Relaxed structures from a DFT study of the etch step (*O)3SiH + HF(g) → (*O)3SiF + H2(g) (HF replacing H) on α-cristobalite SiO2(101) with 4.9 single silanols per nm²

They can include metastable forms, forms that only their symmetry keeps from distorting, and reference structures, such as a clean host or a free molecule. Many lattices were held, and may come from another functional. Learned potentials proposed many of the starting structures, and made any amorphous part.

A slab (1 F, 17 H, 63 O and 32 Si atoms), relaxed in r2SCAN+rVV10 with the first 40 atoms held:
113
Lattice="12.8567 0 0 -2.0524 12.6918 0 0 0 22.5" pbc="T T F"
H 7.08 2.814 6
H 3.353 5.987 6
H -0.375 9.16 6
H 8.755 12.333 6
H 1.73 0.184 6.474
H 10.859 3.357 6.474
H 7.132 6.53 6.474
H 3.405 9.703 6.474
O 5.86 1.102 7.332
O 2.133 4.275 7.332
O 11.262 7.448 7.332
O 7.535 10.621 7.332
Si 6.589 2.542 7.355
Si 2.862 5.715 7.355
Si -0.866 8.888 7.355
Si 8.264 12.061 7.355
Si 2.254 0.295 7.843
O 9.267 0.518 7.774
Si 11.383 3.467 7.843
O 5.539 3.691 7.774
Si 7.656 6.64 7.843
O 1.812 6.864 7.774
Si 3.929 9.813 7.843
O 10.941 10.037 7.774
O 0 2.816 7.898
O 9.129 5.989 7.898
O 5.402 9.162 7.898
O 1.675 12.335 7.898
Si 5.232 0.017 8.345
O 2.383 1.84 8.29
Si 1.505 3.19 8.345
O 11.512 5.013 8.29
Si 10.634 6.363 8.345
O 7.785 8.186 8.29
Si 6.907 9.536 8.345
O 4.058 11.358 8.29
O 7.806 2.577 8.414
O 4.078 5.75 8.414
O 0.351 8.923 8.414
O 9.481 12.096 8.414
Si 9.109 1.722 8.847
Si 10.779 11.239 8.849
O 10.409 2.678 8.864
Si 5.376 4.89 8.853
O 6.678 5.847 8.866
Si 1.649 8.065 8.852
O 2.953 9.021 8.868
O -0.771 12.19 8.866
O 5.274 0.639 9.834
O 1.554 3.849 9.814
O 10.649 7.004 9.826
O 6.897 10.157 9.84
O 8.947 1.132 10.342
O 5.175 4.287 10.338
O 10.562 10.669 10.342
O 1.441 7.497 10.351
O 0.162 2.133 11.204
Si 4.631 0.385 11.286
Si 0.902 3.572 11.257
O 9.202 5.366 11.269
Si 10.006 6.77 11.287
O 5.5 8.499 11.335
Si 6.302 9.903 11.318
O 1.816 11.65 11.28
O 3.596 1.574 11.627
O -0.145 4.746 11.606
O 9.013 7.989 11.647
O 5.28 11.106 11.71
Si 9.483 1.381 11.851
Si 5.697 4.473 11.863
Si 1.951 7.646 11.88
Si -1.746 10.856 11.853
O 7.167 3.836 12.046
O -0.281 10.193 11.987
O 10.944 0.745 12.092
O 3.424 7.017 12.053
O 9.597 2.947 12.201
O 5.822 6.036 12.234
O -1.581 12.417 12.243
Si 12.494 1.104 12.348
O 2.079 9.203 12.323
O 5.803 0.423 12.41
O 2.07 3.601 12.377
Si 8.689 4.279 12.361
O 11.192 6.757 12.386
Si 4.961 7.389 12.395
O 7.49 9.951 12.406
Si 1.239 10.583 12.352
O 8.432 0.62 12.823
Si 3.373 2.721 12.753
O 4.662 3.69 12.835
Si -0.367 5.869 12.756
O 0.919 6.853 12.838
Si 8.821 9.113 12.806
Si 5.115 12.322 12.761
O 10.094 10.107 12.852
O -0.149 1.802 13.806
O 1.399 11.309 13.807
O 8.781 4.88 13.861
O 5.209 7.896 13.913
H 4.971 11.79 14.138
H 0.757 1.781 14.15
O 3.001 2.011 14.173
H 9.653 5.108 14.206
O -0.694 5.151 14.176
H 3.381 1.141 14.338
H -0.435 4.227 14.277
H 4.593 8.509 14.337
O 8.675 8.474 14.281
H 7.862 7.997 14.476
H 1.581 10.735 14.558
H 4.111 10.688 14.74
F 3.656 9.939 15.087

A slab (1 F, 17 H, 63 O and 32 Si atoms), relaxed in r2SCAN+rVV10 with the first 40 atoms held:
113
Lattice="12.8567 0 0 -2.0524 12.6918 0 0 0 22.5" pbc="T T F"
H 7.08 2.814 6
H 3.353 5.987 6
H -0.375 9.16 6
H 8.755 12.333 6
H 1.73 0.184 6.474
H 10.859 3.357 6.474
H 7.132 6.53 6.474
H 3.405 9.703 6.474
O 5.86 1.102 7.332
O 2.133 4.275 7.332
O 11.262 7.448 7.332
O 7.535 10.621 7.332
Si 6.589 2.542 7.355
Si 2.862 5.715 7.355
Si -0.866 8.888 7.355
Si 8.264 12.061 7.355
Si 2.254 0.295 7.843
O 9.267 0.518 7.774
Si 11.383 3.467 7.843
O 5.539 3.691 7.774
Si 7.656 6.64 7.843
O 1.812 6.864 7.774
Si 3.929 9.813 7.843
O 10.941 10.037 7.774
O 0 2.816 7.898
O 9.129 5.989 7.898
O 5.402 9.162 7.898
O 1.675 12.335 7.898
Si 5.232 0.017 8.345
O 2.383 1.84 8.29
Si 1.505 3.19 8.345
O 11.512 5.013 8.29
Si 10.634 6.363 8.345
O 7.785 8.186 8.29
Si 6.907 9.536 8.345
O 4.058 11.358 8.29
O 7.806 2.577 8.414
O 4.078 5.75 8.414
O 0.351 8.923 8.414
O 9.481 12.096 8.414
Si 9.109 1.72 8.85
Si 10.778 11.239 8.846
O 10.409 2.677 8.865
Si 5.377 4.892 8.854
O 6.68 5.848 8.866
Si 1.647 8.065 8.852
O 2.953 9.019 8.868
O -0.771 12.189 8.867
O 5.266 0.627 9.84
O 1.553 3.845 9.816
O 10.649 7.005 9.825
O 6.924 10.158 9.836
O 8.943 1.135 10.347
O 5.182 4.311 10.35
O 1.426 7.5 10.35
O 10.555 10.661 10.335
O 0.159 2.122 11.201
Si 4.636 0.375 11.3
Si 0.901 3.56 11.257
O 9.219 5.347 11.264
Si 10.01 6.76 11.285
O 5.489 8.506 11.299
Si 6.308 9.903 11.302
O 1.822 11.638 11.306
O 3.607 1.569 11.642
O -0.148 4.732 11.609
O 9.006 7.967 11.65
O 5.293 11.113 11.668
Si 11.101 10.845 11.845
Si 9.473 1.366 11.862
Si 5.693 4.494 11.878
Si 1.943 7.64 11.877
O 3.421 7.013 12.019
O -0.294 10.169 11.98
O 10.94 0.739 12.094
O 7.165 3.866 12.071
O 9.579 2.93 12.226
O -1.584 12.404 12.237
Si 12.492 1.093 12.346
O 5.803 6.054 12.283
O 2.066 9.192 12.336
O 5.812 0.408 12.415
O 2.066 3.586 12.379
Si 8.697 4.279 12.372
O 11.199 6.755 12.382
Si 4.946 7.415 12.375
O 7.474 9.918 12.415
Si 1.222 10.571 12.362
Si 5.116 12.295 12.75
O 8.431 0.59 12.829
Si 3.376 2.721 12.76
O 4.663 3.695 12.839
Si -0.368 5.859 12.755
O 0.924 6.835 12.84
Si 8.817 9.094 12.807
O 10.079 10.103 12.845
O -0.142 1.786 13.805
O 1.354 11.302 13.814
O 8.813 4.902 13.862
O 5.153 7.971 13.887
H 0.765 1.754 14.147
H 4.895 8.873 14.101
O 3.004 2.037 14.192
O -0.712 5.145 14.173
H 9.698 5.078 14.208
F 4.944 11.626 14.174
H -0.424 4.232 14.292
O 8.703 8.456 14.284
H 3.51 1.259 14.451
H 7.97 7.858 14.46
H 1.152 10.784 14.598
H 6.332 2.277 14.702
H 6.536 1.786 15.225

A slab (1 F, 17 H, 63 O and 32 Si atoms), relaxed in r2SCAN+rVV10 with the first 40 atoms held:
113
Lattice="12.8567 0 0 -2.0524 12.6918 0 0 0 22.5" pbc="T T F"
H 7.08 2.814 6
H 3.353 5.987 6
H -0.375 9.16 6
H 8.755 12.333 6
H 1.73 0.184 6.474
H 10.859 3.357 6.474
H 7.132 6.53 6.474
H 3.405 9.703 6.474
O 5.86 1.102 7.332
O 2.133 4.275 7.332
O 11.262 7.448 7.332
O 7.535 10.621 7.332
Si 6.589 2.542 7.355
Si 2.862 5.715 7.355
Si -0.866 8.888 7.355
Si 8.264 12.061 7.355
Si 2.254 0.295 7.843
O 9.267 0.518 7.774
Si 11.383 3.467 7.843
O 5.539 3.691 7.774
Si 7.656 6.64 7.843
O 1.812 6.864 7.774
Si 3.929 9.813 7.843
O 10.941 10.037 7.774
O 0 2.816 7.898
O 9.129 5.989 7.898
O 5.402 9.162 7.898
O 1.675 12.335 7.898
Si 5.232 0.017 8.345
O 2.383 1.84 8.29
Si 1.505 3.19 8.345
O 11.512 5.013 8.29
Si 10.634 6.363 8.345
O 7.785 8.186 8.29
Si 6.907 9.536 8.345
O 4.058 11.358 8.29
O 7.806 2.577 8.414
O 4.078 5.75 8.414
O 0.351 8.923 8.414
O 9.481 12.096 8.414
Si 1.649 8.063 8.849
Si 10.777 11.238 8.849
Si 9.11 1.722 8.852
O 10.41 2.679 8.863
Si 5.379 4.892 8.854
O 6.68 5.849 8.863
O 2.95 9.023 8.869
O -0.77 12.186 8.869
O 1.54 3.86 9.807
O 10.683 7.025 9.813
O 6.912 10.174 9.83
O 5.217 0.614 9.85
O 5.202 4.304 10.349
O 1.445 7.462 10.335
O 10.542 10.664 10.34
O 8.957 1.156 10.357
O 0.201 2.125 11.227
O 9.217 5.356 11.192
Si 10.008 6.767 11.248
Si 4.633 0.445 11.344
Si 0.9 3.586 11.255
O 5.461 8.555 11.293
Si 6.274 9.955 11.296
O 1.771 11.73 11.453
O -0.177 4.742 11.594
O 8.991 7.97 11.585
O 3.629 1.661 11.684
O 5.294 11.184 11.664
Si 9.48 1.398 11.874
Si 5.71 4.544 11.872
Si 1.947 7.633 11.863
Si 11.062 10.836 11.86
O -0.328 10.164 12
O 10.952 0.784 12.112
O 7.18 3.919 12.105
O 3.424 7.028 12.066
O 9.593 2.969 12.233
O 5.844 6.117 12.201
Si 8.721 4.321 12.343
O 2.052 9.201 12.256
O -1.615 12.389 12.268
O 5.834 0.473 12.42
Si 12.508 1.108 12.373
O 2.072 3.683 12.358
O 11.167 6.766 12.378
Si 4.952 7.454 12.375
O 7.459 9.951 12.398
Si 1.188 10.551 12.371
Si -0.388 5.875 12.736
O 8.442 0.641 12.848
Si 3.376 2.827 12.793
O 0.902 6.852 12.823
Si 8.764 9.068 12.756
O 10.043 10.062 12.848
Si 5.12 12.329 12.811
O 4.667 3.799 12.858
O -0.105 1.796 13.828
O 8.937 5.034 13.796
O 5.057 8.044 13.879
O 1.289 11.081 13.936
H 0.815 1.811 14.142
H 4.963 11.729 14.136
O 2.951 2.214 14.227
H 9.835 4.974 14.155
O -0.751 5.169 14.158
H 8.697 7.394 14.239
H 5.939 8.197 14.238
O 8.448 8.324 14.164
H -0.362 4.305 14.339
H 1.057 10.426 14.604
H 3.553 1.595 14.684
H 2.035 12.235 14.694
F 4.458 0.26 15.215

A slab (1 F, 17 H, 63 O and 32 Si atoms), relaxed in r2SCAN+rVV10 with the first 40 atoms held:
113
Lattice="12.8567 0 0 -2.0524 12.6918 0 0 0 22.5" pbc="T T F"
H 7.08 2.814 6
H 3.353 5.987 6
H -0.375 9.16 6
H 8.755 12.333 6
H 1.73 0.184 6.474
H 10.859 3.357 6.474
H 7.132 6.53 6.474
H 3.405 9.703 6.474
O 5.86 1.102 7.332
O 2.133 4.275 7.332
O 11.262 7.448 7.332
O 7.535 10.621 7.332
Si 6.589 2.542 7.355
Si 2.862 5.715 7.355
Si -0.866 8.888 7.355
Si 8.264 12.061 7.355
Si 2.254 0.295 7.843
O 9.267 0.518 7.774
Si 11.383 3.467 7.843
O 5.539 3.691 7.774
Si 7.656 6.64 7.843
O 1.812 6.864 7.774
Si 3.929 9.813 7.843
O 10.941 10.037 7.774
O 0 2.816 7.898
O 9.129 5.989 7.898
O 5.402 9.162 7.898
O 1.675 12.335 7.898
Si 5.232 0.017 8.345
O 2.383 1.84 8.29
Si 1.505 3.19 8.345
O 11.512 5.013 8.29
Si 10.634 6.363 8.345
O 7.785 8.186 8.29
Si 6.907 9.536 8.345
O 4.058 11.358 8.29
O 7.806 2.577 8.414
O 4.078 5.75 8.414
O 0.351 8.923 8.414
O 9.481 12.096 8.414
Si 1.649 8.063 8.85
Si 10.776 11.238 8.848
Si 9.11 1.721 8.852
O 10.41 2.679 8.863
Si 5.379 4.891 8.853
O 6.679 5.849 8.864
O 2.95 9.024 8.868
O -0.77 12.185 8.869
O 5.22 0.614 9.85
O 1.539 3.857 9.808
O 10.683 7.024 9.812
O 6.913 10.174 9.83
O 5.202 4.299 10.347
O 1.447 7.469 10.339
O 10.534 10.662 10.337
O 8.958 1.155 10.357
O 0.198 2.124 11.23
O 9.22 5.353 11.191
Si 10.009 6.765 11.248
Si 4.634 0.44 11.342
Si 0.901 3.583 11.257
O 5.463 8.551 11.289
Si 6.274 9.952 11.295
O 1.776 11.722 11.444
O -0.173 4.742 11.6
O 8.991 7.967 11.585
O 3.628 1.654 11.684
O 5.293 11.18 11.662
Si 9.479 1.395 11.875
Si 5.71 4.538 11.87
Si 1.948 7.638 11.869
Si 11.057 10.833 11.855
O -0.334 10.158 11.989
O 10.951 0.779 12.115
O 7.181 3.916 12.103
O 3.424 7.034 12.073
O 9.594 2.966 12.234
O 5.842 6.112 12.196
Si 8.722 4.319 12.343
O 2.047 9.207 12.267
O -1.615 12.384 12.264
O 5.832 0.467 12.423
Si 12.507 1.104 12.374
O 2.074 3.676 12.361
O 11.169 6.766 12.377
Si 4.956 7.452 12.374
O 7.458 9.948 12.398
Si 1.179 10.554 12.366
Si -0.386 5.877 12.738
O 8.44 0.638 12.846
Si 3.378 2.82 12.793
O 0.904 6.854 12.826
Si 8.763 9.065 12.756
O 10.041 10.06 12.847
Si 5.12 12.324 12.81
O 4.67 3.792 12.856
O -0.102 1.785 13.831
O 8.936 5.033 13.795
O 5.076 8.038 13.878
O 1.248 11.111 13.924
H 0.819 1.8 14.142
H 4.966 11.721 14.134
O 2.957 2.204 14.228
H 9.834 4.972 14.156
O -0.755 5.177 14.162
H 8.699 7.392 14.242
H 5.961 8.184 14.235
O 8.446 8.321 14.164
H -0.352 4.323 14.36
H 0.868 10.527 14.59
H 3.561 1.586 14.684
H 2.029 12.227 14.697
F 4.458 0.247 15.223

A slab (1 F, 17 H, 63 O and 32 Si atoms), relaxed in r2SCAN+rVV10 with the first 40 atoms held:
113
Lattice="12.8567 0 0 -2.0524 12.6918 0 0 0 22.5" pbc="T T F"
H 7.08 2.814 6
H 3.353 5.987 6
H -0.375 9.16 6
H 8.755 12.333 6
H 1.73 0.184 6.474
H 10.859 3.357 6.474
H 7.132 6.53 6.474
H 3.405 9.703 6.474
O 5.86 1.102 7.332
O 2.133 4.275 7.332
O 11.262 7.448 7.332
O 7.535 10.621 7.332
Si 6.589 2.542 7.355
Si 2.862 5.715 7.355
Si -0.866 8.888 7.355
Si 8.264 12.061 7.355
Si 2.254 0.295 7.843
O 9.267 0.518 7.774
Si 11.383 3.467 7.843
O 5.539 3.691 7.774
Si 7.656 6.64 7.843
O 1.812 6.864 7.774
Si 3.929 9.813 7.843
O 10.941 10.037 7.774
O 0 2.816 7.898
O 9.129 5.989 7.898
O 5.402 9.162 7.898
O 1.675 12.335 7.898
Si 5.232 0.017 8.345
O 2.383 1.84 8.29
Si 1.505 3.19 8.345
O 11.512 5.013 8.29
Si 10.634 6.363 8.345
O 7.785 8.186 8.29
Si 6.907 9.536 8.345
O 4.058 11.358 8.29
O 7.806 2.577 8.414
O 4.078 5.75 8.414
O 0.351 8.923 8.414
O 9.481 12.096 8.414
Si 9.109 1.722 8.846
Si 10.779 11.239 8.847
O 10.409 2.678 8.865
Si 5.376 4.89 8.854
O 6.679 5.847 8.866
Si 1.648 8.065 8.852
O 2.954 9.019 8.868
O -0.771 12.19 8.866
O 5.275 0.637 9.835
O 1.556 3.847 9.815
O 10.654 7.005 9.825
O 6.901 10.149 9.844
O 8.945 1.134 10.342
O 5.178 4.291 10.342
O 1.427 7.499 10.349
O 10.559 10.668 10.339
O 0.166 2.123 11.199
Si 4.636 0.368 11.286
Si 0.907 3.562 11.257
O 9.211 5.35 11.252
Si 10.01 6.758 11.283
O 5.508 8.482 11.333
Si 6.31 9.886 11.323
O 1.825 11.63 11.268
O 3.596 1.551 11.633
O -0.143 4.732 11.611
O 9.011 7.969 11.647
O 5.289 11.088 11.72
Si -1.745 10.85 11.849
Si 9.482 1.376 11.851
Si 5.696 4.47 11.868
Si 1.943 7.639 11.876
O 3.417 7.004 12.025
O -0.279 10.186 11.974
O 10.944 0.739 12.085
O 7.17 3.842 12.054
O 9.596 2.94 12.213
O -1.581 12.41 12.246
Si 12.494 1.097 12.344
O 5.812 6.03 12.258
O 2.078 9.192 12.331
Si 1.239 10.574 12.348
O 5.807 0.401 12.411
O 2.075 3.586 12.377
Si 8.695 4.277 12.357
O 11.192 6.742 12.386
Si 4.946 7.383 12.392
O 7.494 9.927 12.416
O 8.433 0.612 12.821
Si 3.376 2.703 12.754
O 4.667 3.671 12.834
Si -0.366 5.858 12.758
O 0.919 6.842 12.839
Si 8.831 9.094 12.808
O 10.096 10.098 12.846
Si 5.121 12.307 12.767
O -0.152 1.8 13.801
O 8.802 4.9 13.848
O 1.386 11.306 13.8
O 5.154 7.907 13.908
H 0.753 1.773 14.147
H 4.988 11.782 14.15
O 3.005 1.998 14.178
O -0.697 5.139 14.177
H 9.684 5.085 14.195
H 3.364 1.115 14.329
H -0.429 4.218 14.279
H 4.509 8.492 14.326
O 8.717 8.454 14.285
H 7.984 7.854 14.457
H 1.656 10.742 14.534
H 4.105 10.674 14.784
F 3.585 9.952 15.093

A slab (1 F, 15 H, 63 O and 32 Si atoms), relaxed in r2SCAN+rVV10 with the first 40 atoms held:
111
Lattice="12.8567 0 0 -2.0524 12.6918 0 0 0 22.5" pbc="T T F"
H 7.08 2.814 6
H 3.353 5.987 6
H -0.375 9.16 6
H 8.755 12.333 6
H 1.73 0.184 6.474
H 10.859 3.357 6.474
H 7.132 6.53 6.474
H 3.405 9.703 6.474
O 5.86 1.102 7.332
O 2.133 4.275 7.332
O 11.262 7.448 7.332
O 7.535 10.621 7.332
Si 6.589 2.542 7.355
Si 2.862 5.715 7.355
Si -0.866 8.888 7.355
Si 8.264 12.061 7.355
Si 2.254 0.295 7.843
O 9.267 0.518 7.774
Si 11.383 3.467 7.843
O 5.539 3.691 7.774
Si 7.656 6.64 7.843
O 1.812 6.864 7.774
Si 3.929 9.813 7.843
O 10.941 10.037 7.774
O 0 2.816 7.898
O 9.129 5.989 7.898
O 5.402 9.162 7.898
O 1.675 12.335 7.898
Si 5.232 0.017 8.345
O 2.383 1.84 8.29
Si 1.505 3.19 8.345
O 11.512 5.013 8.29
Si 10.634 6.363 8.345
O 7.785 8.186 8.29
Si 6.907 9.536 8.345
O 4.058 11.358 8.29
O 7.806 2.577 8.414
O 4.078 5.75 8.414
O 0.351 8.923 8.414
O 9.481 12.096 8.414
Si 9.109 1.721 8.85
Si 10.778 11.239 8.846
O 10.409 2.677 8.864
Si 5.377 4.892 8.855
O 6.679 5.848 8.866
Si 1.647 8.065 8.853
O 2.954 9.019 8.868
O -0.771 12.189 8.867
O 5.268 0.627 9.841
O 1.553 3.845 9.816
O 10.653 7.01 9.822
O 6.924 10.153 9.838
O 8.943 1.138 10.348
O 10.55 10.662 10.334
O 5.18 4.312 10.35
O 1.421 7.503 10.35
O 0.154 2.124 11.199
O 9.214 5.35 11.247
Si 4.637 0.376 11.3
Si 0.897 3.561 11.256
Si 10.007 6.761 11.278
O 5.482 8.512 11.31
Si 6.308 9.904 11.306
O 1.825 11.638 11.309
O 3.604 1.567 11.64
O -0.15 4.734 11.606
O 9.001 7.968 11.642
O 5.3 11.123 11.663
Si 11.096 10.847 11.845
Si 9.469 1.375 11.864
Si 5.687 4.497 11.88
Si 1.937 7.641 11.878
O 3.413 7.014 12.016
O -0.299 10.172 11.976
O 10.935 0.746 12.099
O 7.162 3.875 12.071
O 9.577 2.94 12.227
O -1.59 12.407 12.235
Si 12.488 1.096 12.346
O 5.794 6.056 12.285
O 2.058 9.192 12.342
O 5.811 0.411 12.42
O 2.063 3.586 12.378
Si 8.694 4.29 12.363
O 11.191 6.753 12.379
Si 4.936 7.417 12.381
O 7.473 9.916 12.42
Si 1.215 10.572 12.36
Si 5.117 12.3 12.749
O 8.423 0.607 12.832
Si 3.372 2.719 12.758
O 4.657 3.694 12.839
Si -0.374 5.86 12.753
O 0.916 6.836 12.841
Si 8.817 9.09 12.806
O 10.073 10.107 12.844
O -0.142 1.792 13.803
O 8.823 4.932 13.846
O 1.336 11.307 13.813
O 5.131 7.966 13.896
H 0.767 1.769 14.14
H 4.902 8.875 14.111
O 2.998 2.026 14.185
O -0.724 5.142 14.169
H 9.714 5.068 14.196
F 4.946 11.625 14.171
H -0.427 4.232 14.291
O 8.717 8.442 14.279
H 3.454 1.206 14.407
H 8.074 7.74 14.424
H 1.119 10.791 14.593

A slab (1 F, 15 H, 63 O and 32 Si atoms), relaxed in r2SCAN+rVV10 with the first 40 atoms held:
111
Lattice="12.8567 0 0 -2.0524 12.6918 0 0 0 22.5" pbc="T T F"
H 7.08 2.814 6
H 3.353 5.987 6
H -0.375 9.16 6
H 8.755 12.333 6
H 1.73 0.184 6.474
H 10.859 3.357 6.474
H 7.132 6.53 6.474
H 3.405 9.703 6.474
O 5.86 1.102 7.332
O 2.133 4.275 7.332
O 11.262 7.448 7.332
O 7.535 10.621 7.332
Si 6.589 2.542 7.355
Si 2.862 5.715 7.355
Si -0.866 8.888 7.355
Si 8.264 12.061 7.355
Si 2.254 0.295 7.843
O 9.267 0.518 7.774
Si 11.383 3.467 7.843
O 5.539 3.691 7.774
Si 7.656 6.64 7.843
O 1.812 6.864 7.774
Si 3.929 9.813 7.843
O 10.941 10.037 7.774
O 0 2.816 7.898
O 9.129 5.989 7.898
O 5.402 9.162 7.898
O 1.675 12.335 7.898
Si 5.232 0.017 8.345
O 2.383 1.84 8.29
Si 1.505 3.19 8.345
O 11.512 5.013 8.29
Si 10.634 6.363 8.345
O 7.785 8.186 8.29
Si 6.907 9.536 8.345
O 4.058 11.358 8.29
O 7.806 2.577 8.414
O 4.078 5.75 8.414
O 0.351 8.923 8.414
O 9.481 12.096 8.414
Si 9.108 1.72 8.85
Si 10.778 11.239 8.846
O 10.409 2.677 8.864
Si 5.377 4.892 8.854
O 6.68 5.848 8.866
Si 1.648 8.065 8.852
O 2.954 9.019 8.868
O -0.771 12.189 8.867
O 5.266 0.627 9.841
O 1.554 3.845 9.816
O 10.651 7.007 9.824
O 6.926 10.157 9.836
O 8.942 1.135 10.346
O 5.179 4.311 10.349
O 10.552 10.662 10.334
O 1.426 7.503 10.35
O 0.16 2.12 11.2
Si 4.64 0.377 11.303
Si 0.9 3.56 11.257
O 9.22 5.346 11.257
Si 10.009 6.759 11.283
O 5.486 8.507 11.3
Si 6.309 9.902 11.302
O 1.827 11.64 11.313
O 3.609 1.569 11.646
O -0.15 4.732 11.608
O 9.003 7.965 11.648
O 5.295 11.115 11.663
Si 11.099 10.844 11.844
Si 9.472 1.368 11.861
Si 5.691 4.495 11.877
Si 1.941 7.643 11.878
O 3.419 7.017 12.019
O -0.294 10.171 11.974
O 10.938 0.74 12.091
O 7.164 3.867 12.066
O 9.578 2.932 12.227
O -1.588 12.403 12.238
Si 12.49 1.092 12.344
O 5.802 6.055 12.28
O 2.063 9.194 12.342
O 5.817 0.411 12.419
O 2.065 3.588 12.379
Si 8.695 4.281 12.367
O 11.196 6.753 12.381
Si 4.945 7.416 12.375
O 7.474 9.917 12.415
Si 1.218 10.573 12.364
Si 5.12 12.294 12.748
O 8.43 0.594 12.83
Si 3.375 2.724 12.762
O 4.659 3.7 12.84
Si -0.369 5.859 12.754
O 0.921 6.836 12.838
Si 8.816 9.091 12.807
O 10.079 10.1 12.842
O -0.146 1.788 13.803
O 1.337 11.305 13.818
O 8.811 4.911 13.854
O 5.155 7.969 13.888
H 0.762 1.763 14.143
H 4.879 8.864 14.107
O 2.999 2.038 14.193
O -0.711 5.145 14.173
H 9.696 5.079 14.203
F 4.948 11.621 14.171
H -0.423 4.232 14.292
O 8.705 8.454 14.285
H 3.465 1.228 14.427
H 7.976 7.851 14.459
H 1.123 10.786 14.597
